Relaxed point defects in CdLi4Ge2TeSe6 (C2)

Each is one defect in a periodic cell, named by the atoms that it adds and removes. Nearby atoms may have rearranged, and its site needn't be the most stable one. Unless it was free, the lattice is the bulk crystal's, which may come from another functional.

One interstitial Te atom (Cd4Ge8Li16Se24Te5, charge -1, atomic moments summing to 0.6 μB), loosely relaxed in r2SCAN:
57
Lattice="1.3459 5.9814 -9.1158 1.3459 -5.9814 -9.1158 -12.8958 0 0.0824" pbc="T T T"
Li -1.335 -0.174 -16.91
Se -3.221 1.321 -16.018
Ge -5.135 0.027 -15.639
Se -7.025 1.268 -15.092
Se -0.524 -1.563 -14.974
Li -8.68 -0.318 -14.082
Li -2.833 2.66 -13.939
Te -4.429 -1.5 -13.573
Te -10.74 1.378 -13.398
Li -6.663 2.683 -13.072
Li 0.018 -0.273 -12.878
Li -6.469 -3.181 -12.765
Se -1.81 1.313 -12.161
Se -8.282 -1.64 -12.003
Ge -10.128 3.201 -11.689
Ge -3.713 0.102 -11.604
Ge -10.229 -2.832 -11.491
Se 0.829 4.472 -11.298
Se -5.653 1.389 -11.15
Se -5.598 -4.49 -10.862
Se 0.784 -1.578 -10.908
Li -1.239 -3.021 -10.484
Li -1.149 3.119 -10.534
Li -7.658 0.069 -10.281
Se -3.023 -1.327 -9.858
Se -3.13 4.554 -9.919
Se -9.569 -4.394 -9.814
Se -9.357 1.934 -9.834
Cd 1.237 -5.899 -9.166
Cd -11.377 0.399 -9.174
Cd -5.148 3.031 -9.104
Cd -4.937 -2.827 -8.816
Se -0.948 -4.577 -8.583
Se -0.617 1.886 -8.404
Se -7.117 4.638 -8.345
Se -6.971 -1.238 -8.201
Li -8.849 -3.05 -7.809
Li -2.351 0.001 -7.787
Li -9.024 3.141 -7.677
Se -10.186 -1.059 -7.279
Se -4.39 1.452 -7.091
Se -11.008 4.524 -6.964
Te 0.231 -1.246 -6.675
Ge -6.343 0.271 -6.471
Ge -0.002 3.203 -6.534
Ge -0.896 -3.529 -6.356
Se -2.703 -1.82 -6.015
Se -8.079 1.695 -5.859
Li -9.906 0.093 -5.13
Li -3.633 2.787 -5.108
Te 0.654 1.606 -4.508
Te -6.014 -1.311 -4.405
Li -1.563 -0.419 -4.213
Se -9.608 -1.541 -3.217
Se -3.2 1.271 -3.152
Ge -5.118 0.166 -2.431
Li -8.994 0.021 -1.327

One interstitial Cd atom (Cd5Ge8Li16Se24Te4, charge +2), relaxed in r2SCAN:
57
Lattice="1.3459 5.9814 -9.1158 1.3459 -5.9814 -9.1158 -12.8958 0 0.0824" pbc="T T T"
Li -1.264 -0.014 -16.91
Ge -5.054 0.196 -15.783
Se -6.957 1.359 -15.151
Se -0.583 -1.68 -15.049
Li -8.582 -0.299 -14.235
Te -4.4 -1.407 -13.754
Te -10.541 1.698 -13.655
Cd 0.211 0.049 -13.159
Li -6.478 2.839 -13.19
Li -6.565 -3.176 -13.134
Li -1.782 -1.925 -12.339
Se -1.869 1.451 -12.262
Se -8.307 -1.602 -12.148
Ge -3.802 0.184 -11.729
Ge -10.175 -2.853 -11.595
Ge -10.095 3.225 -11.525
Se -5.64 -4.466 -11.198
Se -5.663 1.49 -11.231
Se 0.845 4.46 -11.185
Se 0.751 -1.575 -11.069
Li -7.637 0.084 -10.401
Li -1.132 3.089 -10.432
Li -1.082 -3.212 -10.203
Se -3.008 -1.323 -10.052
Se -3.029 4.737 -9.982
Se -9.531 -4.273 -9.831
Se -9.518 1.708 -9.818
Cd -5.085 -2.834 -9.172
Cd -5.08 3.203 -9.239
Cd 1.337 0.252 -9.07
Cd -11.486 -5.879 -9.049
Se -7.1 -1.324 -8.376
Se -7.08 4.705 -8.384
Se -0.726 1.753 -8.318
Se -0.615 -4.431 -8.17
Li -2.502 -0.043 -7.867
Li -8.972 -2.915 -7.768
Li -8.943 3.075 -7.755
Se -4.528 1.38 -7.339
Se -4.496 -4.49 -7.144
Se -10.961 -1.484 -7.061
Se -10.979 4.434 -7
Ge -6.431 0.16 -6.662
Ge 0.057 -2.788 -6.604
Ge 0.057 3.113 -6.547
Se -1.855 -1.625 -6.015
Se -8.308 1.375 -6.041
Li -3.726 2.524 -5.389
Li -3.663 -3.159 -5.212
Li -10.011 -0.212 -5.079
Te -5.707 -1.346 -4.614
Te -12.177 1.544 -4.474
Li -1.412 -0.191 -4.004
Se -3.16 1.458 -3.166
Se -9.534 -1.595 -3.032
Ge -5.094 0.224 -2.586
Li -8.96 0.126 -1.306

One interstitial Cd atom (Cd5Ge8Li16Se24Te4, charge +1, atomic moments summing to 0.7 μB), relaxed in r2SCAN:
57
Lattice="1.3459 5.9814 -9.1158 1.3459 -5.9814 -9.1158 -12.8958 0 0.0824" pbc="T T T"
Li -1.247 -0.023 -16.917
Ge -5.04 0.153 -15.732
Se -6.922 1.368 -15.087
Se -0.567 -1.665 -15.047
Li -8.524 -0.324 -14.215
Te -4.406 -1.541 -13.843
Te -10.482 1.716 -13.673
Li -6.546 -3.202 -13.174
Cd 0.244 0.093 -13.185
Li -6.531 2.894 -13.11
Li -1.848 -1.842 -12.348
Se -1.79 1.448 -12.287
Se -8.276 -1.628 -12.123
Ge -3.892 0.223 -11.707
Ge -10.161 -2.862 -11.584
Ge -10.118 3.253 -11.539
Se -5.627 -4.467 -11.211
Se 0.816 4.468 -11.165
Se 0.755 -1.586 -11.107
Se -5.853 1.595 -11.134
Li -1.16 3.064 -10.478
Li -7.683 0.082 -10.351
Li -1.119 -3.189 -10.205
Se -2.949 -1.376 -10.002
Se -3.047 4.724 -9.984
Se -9.529 -4.27 -9.803
Se -9.563 1.727 -9.829
Cd -4.993 -2.851 -9.171
Cd -5.148 3.221 -9.214
Cd 1.282 0.253 -9.124
Cd -11.471 -5.892 -9.032
Se -7.057 -1.368 -8.371
Se -7.125 4.753 -8.39
Se -0.745 1.765 -8.318
Se -0.602 -4.434 -8.179
Li -2.49 -0.092 -7.882
Li -8.925 3.067 -7.769
Li -8.933 -2.934 -7.722
Se -4.506 1.354 -7.35
Se -4.486 -4.523 -7.14
Se -10.95 -1.479 -7.121
Se -10.958 4.421 -6.981
Ge -6.402 0.134 -6.668
Ge 0.079 -2.786 -6.618
Ge 0.054 3.114 -6.543
Se -8.301 1.34 -6.074
Se -1.812 -1.616 -5.986
Li -3.731 2.544 -5.412
Li -3.613 -3.189 -5.221
Li -10.047 -0.205 -5.148
Te -5.695 -1.377 -4.613
Te -12.171 1.538 -4.477
Li -1.406 -0.173 -3.979
Se -3.165 1.473 -3.178
Se -9.61 -1.491 -3.053
Ge -5.087 0.215 -2.598
Li -8.951 0.16 -1.296

One interstitial Ge atom (Cd4Ge9Li16Se24Te4, charge +4), loosely relaxed in r2SCAN:
57
Lattice="1.3459 5.9814 -9.1158 1.3459 -5.9814 -9.1158 -12.8958 0 0.0824" pbc="T T T"
Li -1.086 -0.103 -17.18
Se -3.273 1.183 -16.137
Ge -5.415 0.039 -15.72
Se -0.695 -1.618 -15.105
Se -7.119 1.378 -15.039
Ge -2.362 -0.2 -14.394
Li -8.813 -0.193 -14.022
Te -4.555 -1.467 -13.586
Te -10.867 1.639 -13.581
Li 0.296 -0.345 -13.108
Li -6.559 2.804 -13.07
Se -1.938 1.226 -12.491
Se -8.176 -1.652 -12.131
Ge -10.157 3.171 -11.565
Ge -10.087 -2.824 -11.54
Ge -3.921 0.16 -11.52
Se 0.857 4.51 -11.194
Se 0.848 -1.623 -11.133
Se -5.783 1.444 -11.102
Se -5.572 -4.617 -10.876
Li -1.144 -2.968 -10.373
Li -7.749 0.002 -10.283
Li -0.961 3.18 -10.302
Se -3.097 4.456 -9.982
Se -2.961 -1.167 -9.855
Se -9.477 -4.285 -9.812
Se -9.548 1.705 -9.81
Cd -5.121 -2.55 -9.323
Cd 1.321 -5.734 -9.236
Cd -11.46 0.045 -9.069
Cd -5.176 3.106 -9.069
Se -7.26 4.588 -8.355
Se -0.697 -4.316 -8.312
Se -0.61 1.699 -8.294
Se -7.124 -1.35 -8.21
Li -9.075 -2.924 -7.732
Li -2.564 0.142 -7.659
Li -9.068 2.974 -7.706
Se -4.607 1.482 -7.056
Se -11.041 -1.536 -6.999
Se -10.963 4.58 -7.001
Ge 0.562 2.829 -6.654
Ge -0.032 -2.841 -6.579
Ge -6.483 0.174 -6.498
Se -1.949 -1.646 -6.049
Se -8.394 1.356 -5.944
Li -3.821 -2.974 -5.24
Li -10.087 -0.302 -5.063
Li -3.566 2.484 -5.062
Te -5.86 -1.362 -4.475
Te 0.652 1.511 -4.472
Li -1.524 -0.31 -4.016
Li -8.149 2.346 -3.71
Se -9.598 -1.633 -3.034
Se -3.133 1.325 -2.976
Ge -5.036 0.114 -2.471
Li -9.028 0.034 -1.281

One interstitial Ge atom (Cd4Ge9Li16Se24Te4, charge +2), relaxed in r2SCAN:
57
Lattice="1.3459 5.9814 -9.1158 1.3459 -5.9814 -9.1158 -12.8958 0 0.0824" pbc="T T T"
Li -1.376 -0.209 -17.225
Ge -5.087 0.034 -15.65
Se -0.599 -1.573 -15.113
Se -6.947 1.3 -15.108
Ge -0.764 1.207 -14.926
Li -8.657 -0.284 -14.14
Te -4.454 -1.547 -13.654
Te -10.795 1.52 -13.56
Li -6.639 2.677 -13.058
Li -6.642 -3.289 -13.032
Li -0.055 -0.483 -12.813
Se -1.893 1.303 -12.335
Se -8.323 -1.669 -12.096
Ge -3.809 0.052 -11.681
Ge -10.204 -2.88 -11.493
Ge -10.2 3.139 -11.516
Se -5.68 1.361 -11.163
Se 0.763 4.397 -11.142
Se -5.647 -4.508 -11.049
Se 0.789 -1.659 -10.894
Li -1.265 -3.062 -10.406
Li -7.69 0.015 -10.358
Li -1.127 2.9 -10.448
Se -3.113 4.477 -10.097
Se -3.003 -1.272 -9.892
Se -9.521 -4.371 -9.793
Se -9.537 1.686 -9.782
Cd -5.082 -2.737 -9.163
Cd -11.522 -5.922 -9.059
Cd -5.124 3.008 -9.137
Cd -11.538 0.188 -8.944
Se -7.122 -1.328 -8.295
Se -7.06 4.635 -8.336
Se -0.643 -4.36 -8.244
Se -0.716 1.674 -8.236
Li -8.962 -2.992 -7.739
Li -2.605 -0.001 -7.718
Li -8.995 3.094 -7.749
Se -4.511 -4.565 -7.108
Se -4.587 1.421 -7.054
Se -10.989 4.469 -6.976
Se -10.903 -1.506 -6.948
Ge -6.54 0.191 -6.571
Ge 0.035 3.165 -6.551
Ge 0.149 -2.823 -6.545
Se -1.898 -1.779 -5.977
Se -8.448 1.397 -6.022
Li -3.683 2.72 -5.102
Li -4.026 -3.006 -4.996
Li -10.143 -0.154 -4.957
Te -6.019 -1.349 -4.52
Te 0.577 1.612 -4.508
Li -1.473 -0.287 -3.967
Se -3.209 1.296 -3.099
Se -9.647 -1.673 -3.027
Ge -5.15 0.144 -2.55
Li -8.979 0.024 -1.271

One interstitial Ge atom (Cd4Ge9Li16Se24Te4, charge +3, atomic moments summing to 0.7 μB), relaxed in r2SCAN:
57
Lattice="1.3459 5.9814 -9.1158 1.3459 -5.9814 -9.1158 -12.8958 0 0.0824" pbc="T T T"
Li -1.431 -0.23 -17.256
Ge -5.079 0.014 -15.642
Se -0.61 -1.521 -15.133
Se -6.926 1.307 -15.119
Ge -0.761 1.179 -14.935
Li -8.632 -0.296 -14.12
Te -4.455 -1.577 -13.661
Te -10.85 1.53 -13.572
Li -6.625 2.67 -13.06
Li -6.662 -3.313 -13.024
Li -0.099 -0.576 -12.793
Se -1.847 1.284 -12.398
Se -8.329 -1.682 -12.08
Ge -3.804 0.044 -11.721
Ge -10.215 -2.882 -11.478
Ge -10.226 3.147 -11.484
Se -5.657 1.355 -11.179
Se 0.742 4.408 -11.136
Se -5.63 -4.495 -11.021
Se 0.783 -1.674 -10.844
Li -1.284 -3.081 -10.391
Li -7.681 0.015 -10.355
Li -1.119 2.898 -10.448
Se -3.11 4.458 -10.128
Se -2.956 -1.228 -9.913
Se -9.535 -4.392 -9.799
Se -9.549 1.684 -9.777
Cd -5.044 -2.685 -9.191
Cd -5.115 2.997 -9.142
Cd -11.521 -5.935 -9.049
Cd -11.555 0.212 -8.927
Se -7.034 4.651 -8.354
Se -7.096 -1.336 -8.289
Se -0.655 -4.373 -8.185
Se -0.733 1.701 -8.214
Li -8.946 -2.995 -7.76
Li -8.979 3.111 -7.764
Li -2.621 0.005 -7.708
Se -4.467 -4.552 -7.066
Se -4.588 1.431 -7.051
Se -10.966 4.484 -6.968
Se -10.881 -1.487 -6.948
Ge -6.543 0.202 -6.573
Ge 0.181 -2.799 -6.548
Ge 0.06 3.191 -6.548
Se -1.897 -1.824 -5.981
Se -8.457 1.404 -6.039
Li -3.672 2.716 -5.103
Li -4.057 -2.997 -4.984
Li -10.151 -0.126 -4.949
Te -6.044 -1.327 -4.517
Te 0.54 1.634 -4.503
Li -1.504 -0.299 -3.967
Se -9.676 -1.704 -3.055
Se -3.204 1.302 -3.093
Ge -5.148 0.148 -2.554
Li -8.971 0.02 -1.297

One interstitial Ge atom (Cd4Ge9Li16Se24Te4, charge +1, atomic moments summing to 0.7 μB), loosely relaxed in r2SCAN:
57
Lattice="1.3459 5.9814 -9.1158 1.3459 -5.9814 -9.1158 -12.8958 0 0.0824" pbc="T T T"
Cd 2.654 -0.002 -18.206
Li -1.409 -0.216 -17.119
Ge -5.145 0.052 -15.678
Se -0.539 -1.586 -15.09
Se -7.039 1.273 -15.121
Ge -0.569 1.403 -14.991
Li -8.704 -0.344 -14.114
Te -4.454 -1.508 -13.663
Te -10.814 1.418 -13.496
Li -6.682 2.681 -13.094
Li -6.571 -3.231 -12.978
Li -0.092 -0.426 -12.833
Se -1.906 1.341 -12.281
Se -8.357 -1.723 -12.065
Ge -3.801 0.084 -11.677
Ge -10.216 3.122 -11.569
Ge -10.256 -2.932 -11.48
Se -5.705 1.373 -11.182
Se 0.743 4.368 -11.134
Se -5.676 -4.52 -11.029
Se 0.74 -1.684 -10.924
Li -1.3 -3.095 -10.392
Li -7.704 0.011 -10.378
Li -1.169 2.899 -10.405
Se -3.13 4.514 -10.046
Se -3.031 -1.29 -9.903
Se -9.583 -4.403 -9.756
Se -9.519 1.706 -9.816
Cd -5.067 -2.783 -9.104
Cd -5.144 3.01 -9.15
Cd -11.522 0.199 -9.029
Se -7.092 4.626 -8.36
Se -7.079 -1.283 -8.301
Se -0.656 -4.366 -8.234
Se -0.719 1.613 -8.239
Li -8.9 -2.965 -7.763
Li -9.007 3.074 -7.779
Li -2.604 -0.068 -7.715
Se -4.568 -4.568 -7.092
Se -10.639 -1.293 -7.051
Se -4.533 1.43 -7.077
Se -11.001 4.386 -6.954
Ge 0.378 -2.706 -6.575
Ge -6.493 0.223 -6.566
Ge 0.006 3.087 -6.523
Se -1.91 -1.857 -5.98
Se -8.332 1.508 -5.982
Li -3.67 2.764 -5.128
Li -4.081 -3.092 -5.009
Li -10.044 -0.058 -4.982
Te -6.023 -1.353 -4.524
Te 0.572 1.52 -4.486
Li -1.558 -0.352 -3.955
Se -9.672 -1.651 -3.066
Se -3.253 1.304 -3.124
Ge -5.175 0.14 -2.535
Li -9.027 0.019 -1.284

Se in place of one Li atom (Cd4Ge8Li15Se25Te4, charge +1), loosely relaxed in r2SCAN:
56
Lattice="1.3459 5.9814 -9.1158 1.3459 -5.9814 -9.1158 -12.8958 0 0.0824" pbc="T T T"
Li -1.207 0.105 -16.881
Ge -5.094 0.119 -15.659
Se -0.548 -1.593 -15.174
Se -6.991 1.336 -15.087
Li -8.71 -0.251 -14.213
Te -4.402 -1.48 -13.654
Te -10.863 1.524 -13.613
Li -6.549 -3.205 -13.089
Li -0.103 -0.259 -13.12
Li -6.563 2.728 -13.056
Se -8.209 -1.573 -12.164
Se -1.825 1.276 -12.165
Ge -10.121 -2.778 -11.633
Ge -3.746 0.08 -11.625
Ge -10.118 3.074 -11.624
Se 0.876 -1.475 -11.168
Se -5.68 -4.516 -11.112
Se -5.617 1.428 -11.116
Se 0.792 4.206 -10.866
Li -1.06 -2.87 -10.416
Li -7.599 0.055 -10.366
Li -1.394 2.92 -10.367
Se -9.472 -4.259 -9.879
Se -3.08 -1.387 -9.88
Se -9.489 1.695 -9.823
Se -3.123 4.689 -9.812
Cd -5.119 3.068 -9.057
Cd -11.45 -5.735 -9.02
Cd -5.12 -2.881 -9.042
Cd -11.535 0.153 -9.041
Se -0.642 -4.286 -8.37
Se -7.129 -1.312 -8.29
Se -0.657 1.648 -8.283
Se -7.106 4.661 -8.308
Li -2.566 0.033 -7.801
Li -8.976 -2.966 -7.734
Li -8.98 3.06 -7.726
Se -10.981 4.476 -7.065
Se -4.554 -4.528 -7.019
Se -10.965 -1.526 -7.007
Se -4.555 1.406 -7.037
Ge 0.093 -2.888 -6.605
Ge 0.023 3.173 -6.584
Ge -6.49 0.143 -6.535
Se -1.976 -1.837 -6.132
Se -8.389 1.358 -5.973
Li -3.582 2.773 -5.179
Li -10.197 -0.135 -5.054
Li -3.728 -3.29 -5
Te -5.815 -1.456 -4.528
Te 0.635 1.668 -4.545
Se -1.893 -0.752 -3.694
Se -9.653 -1.609 -3.097
Se -3.207 1.276 -3.06
Ge -5.212 0.066 -2.473
Li -8.994 0.019 -1.274

Se in place of one Li atom (Cd4Ge8Li15Se25Te4, charge +3), relaxed in r2SCAN:
56
Lattice="1.3459 5.9814 -9.1158 1.3459 -5.9814 -9.1158 -12.8958 0 0.0824" pbc="T T T"
Li -1.304 0.034 -16.833
Ge -5.13 0.13 -15.648
Se -0.629 -1.689 -15.118
Se -7.062 1.299 -15.085
Li -8.75 -0.31 -14.188
Li -2.376 2.667 -14.133
Te -4.468 -1.445 -13.634
Te -10.855 1.539 -13.567
Li -6.538 -3.252 -13.112
Li -0.111 -0.277 -13.139
Li -6.539 2.674 -13.072
Se -8.282 -1.691 -12.15
Se -1.81 1.257 -12.179
Ge -3.753 0.092 -11.615
Ge -10.056 3.084 -11.623
Ge -10.175 -2.817 -11.469
Se -5.598 -4.519 -11.164
Se 0.779 -1.572 -11.186
Se -5.617 1.435 -11.108
Se 0.824 4.418 -11.015
Li -1.357 2.974 -10.479
Li -7.606 0.055 -10.391
Li -1.128 -2.915 -10.314
Se -3.096 -1.404 -9.886
Se -9.539 -4.335 -9.791
Se -9.568 1.691 -9.813
Se -3.076 4.668 -9.833
Cd 1.295 0.123 -9.183
Cd -5.138 -2.886 -9.054
Cd -5.12 3.076 -9.063
Cd -11.554 -5.684 -8.82
Se -0.737 1.641 -8.405
Se -7.152 -1.326 -8.324
Se -7.092 4.676 -8.311
Se -0.765 -4.232 -8.191
Li -2.628 0.022 -7.853
Li -8.953 3.069 -7.756
Li -8.954 -2.97 -7.696
Se -4.559 1.39 -7.062
Se -4.586 -4.518 -7.026
Se -10.962 -1.504 -7.046
Se -11.067 4.372 -7.034
Ge -0.121 3.126 -6.693
Ge -6.483 0.127 -6.584
Ge 0.14 -2.842 -6.515
Se -8.368 1.36 -6.013
Se -1.872 -1.645 -5.925
Li -3.769 2.78 -5.185
Li -9.926 -0.348 -5.108
Te -5.796 -1.483 -4.571
Te -12.013 1.614 -4.55
Se -1.322 -0.151 -3.858
Se -3.247 1.365 -3.068
Se -9.563 -1.631 -3.027
Ge -5.203 -0.02 -2.5
Li -8.936 0.06 -1.244

Se in place of one Li atom (Cd4Ge8Li15Se25Te4, charge -1), loosely relaxed in r2SCAN:
56
Lattice="1.3459 5.9814 -9.1158 1.3459 -5.9814 -9.1158 -12.8958 0 0.0824" pbc="T T T"
Li -1.168 0.08 -16.851
Ge -5.063 0.145 -15.643
Se -0.55 -1.651 -15.103
Se -6.992 1.316 -15.051
Li -8.709 -0.273 -14.132
Te -4.32 -1.443 -13.65
Te -10.831 1.467 -13.561
Li -6.576 2.718 -13.055
Li -6.484 -3.176 -13.04
Li -0.136 -0.252 -13.043
Se -1.829 1.424 -12.187
Se -8.242 -1.642 -12.107
Ge -10.157 -2.876 -11.57
Ge -3.72 0.175 -11.639
Ge -10.166 3.096 -11.545
Se 0.875 4.45 -11.273
Se 0.838 -1.541 -11.088
Se -5.67 1.422 -11.142
Se -5.66 -4.447 -11.017
Li -1.143 3.106 -10.393
Li -1.167 -2.921 -10.278
Li -7.637 0.021 -10.34
Se -9.452 -4.31 -9.797
Se -3.063 -1.172 -9.803
Se -9.511 1.642 -9.779
Se -3.139 4.678 -9.814
Cd -5.206 3.147 -9.16
Cd -11.295 5.838 -9.097
Cd -5.031 -2.798 -8.998
Cd -11.546 0.092 -8.98
Se -0.411 -4.581 -8.451
Se -0.642 1.677 -8.294
Se -7.162 4.726 -8.308
Se -7.117 -1.296 -8.236
Li -8.925 -2.991 -7.711
Li -8.957 2.998 -7.705
Li -2.619 0.242 -7.519
Se -10.9 -1.595 -6.968
Se -4.754 1.58 -7.042
Se -4.529 -4.465 -6.947
Se -10.938 4.332 -6.908
Se -1.929 -2.169 -6.752
Ge 0.231 -3.118 -6.708
Ge -6.564 0.183 -6.465
Ge 0.014 3.077 -6.482
Se -8.492 1.36 -5.882
Li -3.494 2.582 -5.116
Se -2.326 -0.543 -5.035
Li -3.622 -2.867 -4.922
Li -10.292 -0.197 -4.942
Te -5.944 -1.37 -4.43
Te 0.45 1.526 -4.396
Se -9.602 -1.694 -3.035
Se -3.223 1.371 -2.959
Ge -5.14 0.189 -2.432
Li -8.972 0.06 -1.317

Se in place of one Li atom (Cd4Ge8Li15Se25Te4, charge -3), loosely relaxed in r2SCAN:
56
Lattice="1.3459 5.9814 -9.1158 1.3459 -5.9814 -9.1158 -12.8958 0 0.0824" pbc="T T T"
Li -1.223 -0.095 -16.752
Ge -5.077 0.083 -15.695
Se -7.074 1.208 -15.216
Se -0.481 -1.75 -14.988
Li -8.807 -0.325 -14.308
Te -4.319 -1.498 -13.713
Te -10.823 1.435 -13.53
Li -6.649 2.656 -13.247
Li -6.538 -3.274 -13.086
Li -0.065 -0.293 -12.994
Se -8.266 -1.594 -12.259
Se -1.813 1.347 -12.248
Se -2.199 -3.669 -11.722
Ge -3.711 0.115 -11.672
Ge -10.11 -2.858 -11.594
Ge -10.174 3.062 -11.509
Se 0.811 4.412 -11.406
Se -5.585 1.496 -11.255
Se -5.971 -4.571 -11.136
Se 0.961 -1.476 -11.039
Li -7.574 0.109 -10.546
Li -1.09 2.956 -10.378
Li -0.989 -2.601 -9.936
Se -9.618 -4.346 -9.812
Se -3.222 -1.215 -9.767
Se -9.421 1.638 -9.75
Se -2.859 4.494 -9.633
Cd -5.278 -2.983 -9.28
Cd -4.962 3.1 -9.146
Cd -11.353 0.076 -8.835
Se -7.217 -1.285 -8.521
Se -0.578 1.542 -8.26
Se -7.06 4.582 -8.329
Se -0.672 -4.404 -8.247
Li -8.928 -2.988 -7.787
Li -8.944 3.033 -7.717
Li -2.578 0.049 -7.585
Se -4.564 -4.56 -7.152
Se -4.677 1.401 -7.091
Se -11.008 4.395 -7.144
Se -10.92 -1.678 -6.87
Ge -6.551 0.002 -6.629
Ge 0.024 -2.965 -6.484
Ge 0.072 3.051 -6.524
Se -8.431 1.293 -6.032
Se -1.829 -1.714 -5.941
Li -3.774 -3.173 -5.165
Li -3.462 2.426 -5.124
Li -10.051 -0.272 -4.942
Te -6.018 -1.642 -4.775
Te -12.17 1.51 -4.416
Se -2.637 0.416 -3.782
Se -9.575 -1.767 -2.982
Ge -4.944 0.07 -2.536
Li -9.09 0.002 -1.227
Cd -0.146 0.02 -0.206

Se in place of one Li atom (Cd4Ge8Li15Se25Te4, charge +2, atomic moments summing to 0.6 μB), relaxed in r2SCAN:
56
Lattice="1.3459 5.9814 -9.1158 1.3459 -5.9814 -9.1158 -12.8958 0 0.0824" pbc="T T T"
Li -1.253 0.062 -16.854
Ge -5.111 0.126 -15.649
Se -0.585 -1.655 -15.142
Se -7.025 1.318 -15.08
Li -8.726 -0.29 -14.202
Te -4.436 -1.454 -13.638
Te -10.844 1.522 -13.6
Li -6.534 -3.229 -13.086
Li -0.114 -0.254 -13.142
Li -6.517 2.72 -13.077
Se -8.262 -1.653 -12.16
Se -1.821 1.282 -12.173
Ge -3.753 0.102 -11.617
Ge -10.074 3.064 -11.635
Ge -10.166 -2.817 -11.548
Se 0.813 -1.53 -11.198
Se -5.679 -4.521 -11.117
Se -5.624 1.442 -11.115
Se 0.809 4.286 -10.964
Li -7.6 0.041 -10.39
Li -1.369 2.941 -10.404
Li -1.112 -2.845 -10.316
Se -3.108 -1.367 -9.864
Se -9.525 -4.317 -9.834
Se -9.52 1.682 -9.824
Se -3.084 4.703 -9.845
Cd 1.339 0.125 -9.167
Cd -5.14 -2.879 -9.054
Cd -5.103 3.093 -9.077
Cd -11.521 -5.746 -8.928
Se -0.704 -4.274 -8.288
Se -7.142 -1.311 -8.3
Se -0.693 1.625 -8.347
Se -7.095 4.663 -8.301
Li -2.597 0.022 -7.803
Li -8.954 -2.983 -7.724
Li -8.962 3.051 -7.744
Se -4.555 1.413 -7.063
Se -4.571 -4.524 -7.03
Se -10.948 -1.534 -7.047
Se -11.02 4.403 -7.045
Ge 0.131 -2.885 -6.572
Ge -6.472 0.14 -6.555
Ge -0.052 3.131 -6.644
Se -1.891 -1.752 -6.014
Se -8.361 1.366 -5.982
Li -3.703 2.793 -5.189
Li -10.024 -0.278 -5.102
Li -3.71 -3.308 -5.032
Te -5.763 -1.438 -4.537
Te -12.11 1.599 -4.526
Se -1.711 -0.442 -3.735
Se -9.596 -1.627 -3.063
Se -3.281 1.457 -3.023
Ge -5.201 0.084 -2.484
Li -8.983 0.025 -1.248

Se in place of one Li atom (Cd4Ge8Li15Se25Te4, charge -2, atomic moments summing to 0.7 μB), loosely relaxed in r2SCAN:
56
Lattice="1.3459 5.9814 -9.1158 1.3459 -5.9814 -9.1158 -12.8958 0 0.0824" pbc="T T T"
Li -1.187 -0.013 -16.76
Ge -5.057 0.1 -15.634
Se -7.001 1.285 -15.124
Se -0.486 -1.719 -15.027
Li -8.718 -0.31 -14.286
Te -4.273 -1.518 -13.688
Te -10.755 1.437 -13.571
Li -0.04 -0.235 -13.056
Li -6.533 2.701 -13.144
Li -6.473 -3.215 -13.009
Se -8.238 -1.574 -12.198
Se -1.801 1.337 -12.175
Ge -10.118 -2.829 -11.622
Ge -3.698 0.086 -11.642
Ge -10.142 3.052 -11.521
Se 0.85 4.406 -11.455
Se -5.599 1.421 -11.2
Se 0.867 -1.534 -11.111
Se -5.934 -4.442 -10.908
Li -7.592 0.065 -10.441
Li -1.135 3.084 -10.434
Li -1.108 -2.869 -10.226
Se -9.597 -4.307 -9.838
Se -3.092 -1.254 -9.77
Se -9.462 1.607 -9.75
Se -3.014 4.609 -9.666
Cd -5.084 3.107 -9.157
Cd -5.138 -2.824 -9.007
Cd -11.484 0.071 -8.946
Se -7.223 -1.299 -8.393
Se -0.606 -4.441 -8.337
Se -0.611 1.645 -8.3
Se -7.104 4.64 -8.285
Li -8.978 -3.007 -7.757
Li -8.963 3.004 -7.694
Li -2.556 0.087 -7.576
Se -4.702 1.419 -7.154
Se -10.972 4.43 -7.133
Se -4.525 -4.522 -7.009
Se -10.939 -1.622 -6.942
Ge 0.073 -2.994 -6.563
Ge -6.567 0.084 -6.572
Ge 0.09 3.098 -6.539
Se -1.893 -1.847 -6.099
Se -8.429 1.343 -5.915
Li -3.345 2.344 -5.267
Li -3.746 -3.145 -5.002
Li -10.096 -0.285 -4.954
Te -5.939 -1.471 -4.635
Te -12.166 1.54 -4.432
Se -2.535 0.13 -4.269
Se -9.547 -1.756 -2.979
Se -3.688 1.78 -2.845
Ge -5.363 0.107 -2.329
Li -9.118 0 -1.211
Cd -0.064 -0.023 -0.25
